Relaxed structures: Im-3m Nb(100) on C2/m In2Ge2O7(010)

6 cells of Nb(100) on 2 of In2Ge2O7(010), with [021] along [101]; the film is strained by +1.3% and −2.1% in the plane and +0.6% along its normal. The learned potential PET-MAD placed the film on the substrate, for up to three pairs of terminations. DFT then relaxed up to 6 Å on each side of the interface, with the rest of the substrate held and the rest of the film rigid, and the same atoms of each slab alone.

The interface (Ge20In20Nb42O70), relaxed in r2SCAN+rVV10:
152
Lattice="3.5105 6.5385 0 -6.3665 6.5385 0 0 0 46.08" pbc="T T F"
O 0.713 1.854 6.873
O -2.145 4.686 6.868
O -0.715 8.393 6.873
O -3.573 11.225 6.868
In -0.715 3.272 7.083
In -2.143 9.811 7.083
O -3.897 6.54 7.952
O 1.042 6.54 7.952
Ge -3.05 5.064 8.337
Ge 1.888 5.064 8.337
Ge -4.744 8.017 8.337
Ge 0.195 8.017 8.337
O -1.941 2.545 8.633
O 0.513 3.999 8.634
O -3.369 9.083 8.633
O -0.915 10.538 8.634
O 0.666 1.473 9.82
O -2.095 5.066 9.819
O -0.762 8.011 9.82
O -3.523 11.605 9.819
In -0.714 3.271 10.234
In -2.143 9.809 10.234
In -0.001 0.001 11.177
In -1.429 6.539 11.177
O -1.387 1.701 11.462
O -0.042 4.838 11.463
O -2.815 8.24 11.462
O -1.47 11.377 11.463
O -3.183 3.269 12.897
O 1.755 3.269 12.897
Ge -3.974 4.805 12.897
Ge 0.964 4.805 12.897
O -2.644 5.948 12.897
O 2.294 5.948 12.897
O -5.15 7.129 12.897
O -0.212 7.129 12.897
Ge -3.82 8.272 12.897
Ge 1.118 8.272 12.897
O -1.421 1.696 14.361
O -0.007 4.842 14.361
O -2.849 8.235 14.361
O -1.435 11.38 14.361
In 0 0 14.601
In -1.428 6.539 14.601
In -0.714 3.269 15.597
In -2.142 9.808 15.597
O 0.707 1.573 15.837
O -2.135 4.966 15.837
O -0.721 8.111 15.837
O -3.563 11.504 15.837
O -1.93 2.679 17.301
O 0.502 3.86 17.301
Ge -3.106 5.003 17.301
Ge 1.832 5.003 17.301
O -3.897 6.538 17.301
O 1.041 6.539 17.301
Ge -4.688 8.074 17.301
Ge 0.25 8.074 17.301
O -3.358 9.217 17.301
O -0.926 10.398 17.301
O 0.707 1.573 18.765
O -2.135 4.966 18.765
O -0.721 8.111 18.765
O -3.563 11.504 18.765
In -0.714 3.269 19.006
In -2.142 9.808 19.006
In 0 0 20.001
In -1.428 6.539 20.001
O -1.421 1.696 20.241
O -0.007 4.842 20.241
O -2.849 8.235 20.241
O -1.435 11.38 20.241
O -3.183 3.269 21.705
O 1.755 3.269 21.705
Ge -3.974 4.805 21.705
Ge 0.964 4.805 21.705
O -2.644 5.948 21.705
O 2.294 5.948 21.705
O -5.15 7.129 21.705
O -0.212 7.129 21.705
Ge -3.82 8.272 21.705
Ge 1.118 8.272 21.705
O -1.408 1.678 23.158
O -0.011 4.814 23.154
O -2.845 8.263 23.154
O -1.447 11.398 23.158
In 0 -0.001 23.411
In -1.429 6.538 23.42
In -0.692 3.227 24.39
In -2.164 9.85 24.391
O -2.096 4.893 24.612
O -0.762 8.182 24.612
O 0.696 1.476 24.754
O -3.551 11.598 24.752
O 0.573 6.171 25.738
O -3.427 6.905 25.742
O -1.859 2.397 26.005
Ge -3.149 5.219 25.96
Ge 0.292 7.856 25.959
O -1 10.68 26.009
Ge 1.73 4.865 26.123
Ge -4.585 8.211 26.125
O 0.511 3.574 26.151
O -3.367 9.505 26.153
O -2.377 4.976 27.532
O -0.477 8.097 27.532
In -1.082 3.241 27.822
O 2.05 5.191 27.84
O -4.903 7.885 27.842
In -1.773 9.833 27.828
Nb 0.541 5.172 29.444
Nb -3.391 7.894 29.44
Nb 0.18 1.45 29.544
Nb -2.977 5.112 29.519
Nb 0.127 7.958 29.518
Nb -3.028 11.653 29.534
Nb -1.518 3.28 30.993
Nb -1.328 9.799 30.985
Nb -4.601 9.811 31.084
Nb -4.704 6.533 31.244
Nb -1.42 6.538 31.208
Nb 1.867 6.548 31.243
Nb 0.242 8.22 32.749
Nb 0.041 1.661 32.777
Nb -3.076 4.859 32.75
Nb 0.168 4.875 32.787
Nb -3.001 8.207 32.784
Nb -2.875 11.422 32.777
Nb -1.523 3.274 34.415
Nb -4.707 6.543 34.415
Nb -1.414 6.543 34.415
Nb 1.878 6.543 34.415
Nb -4.598 9.813 34.415
Nb -1.305 9.813 34.415
Nb 0.069 1.64 36.086
Nb -3.115 4.909 36.086
Nb 0.178 4.909 36.086
Nb -3.006 8.178 36.086
Nb 0.287 8.178 36.086
Nb -2.897 11.448 36.086
Nb -1.524 3.272 37.751
Nb -4.708 6.541 37.751
Nb -1.415 6.541 37.751
Nb 1.877 6.541 37.751
Nb -4.599 9.81 37.751
Nb -1.306 9.81 37.751
Nb 0.065 1.634 39.23
Nb -3.118 4.903 39.23
Nb 0.174 4.903 39.23
Nb -3.009 8.172 39.23
Nb 0.283 8.172 39.23
Nb -2.9 11.441 39.23

The strained slab of Im-3m Nb(100) alone (Nb42), relaxed in r2SCAN+rVV10:
42
Lattice="3.5105 6.5385 0 -6.3665 6.5385 0 0 0 23.04" pbc="T T F"
Nb 0.074 1.635 6.749
Nb -3.109 4.904 6.749
Nb 0.183 4.904 6.749
Nb -3 8.173 6.749
Nb 0.292 8.173 6.749
Nb -2.891 11.443 6.749
Nb -1.518 3.271 8.214
Nb -4.702 6.54 8.214
Nb -1.409 6.54 8.214
Nb 1.883 6.54 8.214
Nb -4.592 9.809 8.214
Nb -1.3 9.809 8.214
Nb 0.074 1.637 9.848
Nb -3.109 4.906 9.848
Nb 0.183 4.906 9.848
Nb -3 8.175 9.848
Nb 0.292 8.175 9.848
Nb -2.891 11.445 9.848
Nb -1.516 3.273 11.517
Nb -4.699 6.543 11.517
Nb -1.407 6.543 11.517
Nb 1.886 6.543 11.517
Nb -4.59 9.812 11.517
Nb -1.298 9.812 11.517
Nb 0.076 1.639 13.188
Nb -3.107 4.908 13.188
Nb 0.185 4.908 13.188
Nb -2.998 8.178 13.188
Nb 0.294 8.178 13.188
Nb -2.889 11.447 13.188
Nb -1.517 3.271 14.853
Nb -4.7 6.54 14.853
Nb -1.408 6.54 14.853
Nb 1.885 6.54 14.853
Nb -4.591 9.809 14.853
Nb -1.299 9.809 14.853
Nb 0.073 1.633 16.332
Nb -3.11 4.902 16.332
Nb 0.182 4.902 16.332
Nb -3.001 8.171 16.332
Nb 0.291 8.171 16.332
Nb -2.892 11.441 16.332
